Relaxed crystal structures

ZnIn2S4 (P-3m1), relaxed in r2SCAN+rVV10:
{"group": "P-3m1", "cell": {"a": 3.85, "c": 12.582}, "sites": [["Zn", "1b", 0, 0, 0.5], ["In", "2d", "1/3", "2/3", 0.2124], ["S", "2d", "1/3", "2/3", 0.402], ["S", "2d", "1/3", "2/3", 0.879]]}
